Relaxed surfaces of Mg2MnIr5B2 (P4/mbm)

Miller indices refer to the conventional cell with roughly a = 9.5 Å, c = 2.9 Å. A slab's termination, or an adsorbate's site, needn't be the most stable one. Unless it was free, the lattice is the bulk crystal's, which may come from another functional.

A (001) slab (16 B, 40 Ir, 16 Mg and 8 Mn atoms), relaxed in r2SCAN with the first 40 atoms held:
80
Lattice="9.4145 0 0 0 9.4145 0 0 0 24.523" pbc="T T F"
Mn 0 0 10.074
B 3.53 1.177 10.073
Mg 6.374 1.667 10.073
Mg 1.667 3.041 10.073
B 8.237 3.53 10.073
Mn 4.707 4.707 10.074
B 1.177 5.884 10.073
Mg 7.748 6.374 10.073
Mg 3.041 7.748 10.073
B 5.884 8.237 10.073
Ir 4.707 0 11.532
Ir 2.029 0.668 11.532
Ir 8.746 2.029 11.532
Ir 4.039 2.678 11.532
Ir 6.736 4.039 11.532
Ir 0 4.707 11.532
Ir 2.678 5.375 11.532
Ir 5.375 6.736 11.532
Ir 0.668 7.385 11.532
Ir 7.385 8.746 11.532
Mn 0 0 12.991
B 3.53 1.177 12.992
Mg 6.374 1.667 12.992
Mg 1.667 3.041 12.992
B 8.237 3.53 12.992
Mn 4.707 4.707 12.991
B 1.177 5.884 12.992
Mg 7.748 6.374 12.992
Mg 3.041 7.748 12.992
B 5.884 8.237 12.992
Ir 4.707 0 14.448
Ir 2.028 0.665 14.448
Ir 8.749 2.028 14.448
Ir 4.042 2.679 14.448
Ir 6.735 4.042 14.448
Ir 0 4.707 14.448
Ir 2.679 5.373 14.448
Ir 5.373 6.735 14.448
Ir 0.665 7.387 14.448
Ir 7.387 8.749 14.448
Mn 0 0 7.062
Mn 4.707 4.707 7.062
B 3.508 1.199 7.317
Mg 6.37 1.662 7.251
Mg 1.662 3.044 7.251
B 8.216 3.508 7.317
B 1.199 5.906 7.317
Mg 7.752 6.37 7.251
Mg 3.044 7.752 7.251
B 5.906 8.216 7.317
Ir 4.707 0 8.536
Ir 0 4.707 8.536
Ir 2.013 0.662 8.577
Ir 8.753 2.013 8.577
Ir 4.046 2.694 8.577
Ir 6.72 4.046 8.577
Ir 2.694 5.369 8.577
Ir 5.369 6.72 8.577
Ir 0.662 7.402 8.577
Ir 7.402 8.753 8.577
Mn 0 0 15.884
Mn 4.707 4.707 15.884
B 3.523 1.184 16.008
Mg 6.377 1.67 16.019
Mg 1.67 3.037 16.019
B 8.23 3.523 16.008
B 1.184 5.892 16.008
Mg 7.744 6.377 16.019
Mg 3.037 7.744 16.019
B 5.892 8.23 16.008
Ir 1.98 0.617 17.238
Ir 8.798 1.98 17.238
Ir 4.09 2.726 17.238
Ir 6.688 4.09 17.238
Ir 2.726 5.324 17.238
Ir 5.324 6.688 17.238
Ir 0.617 7.434 17.238
Ir 7.434 8.798 17.238
Ir 4.707 0 17.277
Ir 0 4.707 17.277
